Relaxed crystal structures

GdCoSn2 (Cmcm), relaxed in r2SCAN:
{"group": "Cmcm", "cell": {"a": 4.243, "b": 10.925, "c": 7.261}, "sites": [["Gd", "4c", 0, 0.0681, 0.25], ["Co", "4c", 0, 0.7956, 0.25], ["Sn", "8f", 0, 0.3547, 0.0469]]}

GdCoSi2 (Amm2), relaxed in r2SCAN:
{"group": "Amm2", "cell": {"a": 4.045, "b": 4.067, "c": 16.183}, "sites": [["Gd", "2a", 0, 0, 0.1082], ["Si", "2a", 0, 0, 0.3494], ["Co", "2a", 0, 0, 0.4831], ["Si", "2a", 0, 0, 0.7526], ["Gd", "2b", 0.5, 0, 0.8987], ["Co", "2b", 0.5, 0, 0.6919], ["Si", "2b", 0.5, 0, 0.5461], ["Si", "2b", 0.5, 0, 0.252]]}

GdCoGe2 (Cmcm), relaxed in r2SCAN:
{"group": "Cmcm", "cell": {"a": 3.947, "b": 10.661, "c": 6.582}, "sites": [["Gd", "4c", 0, 0.0667, 0.25], ["Co", "4c", 0, 0.7953, 0.25], ["Ge", "8f", 0, 0.3442, 0.0499]]}
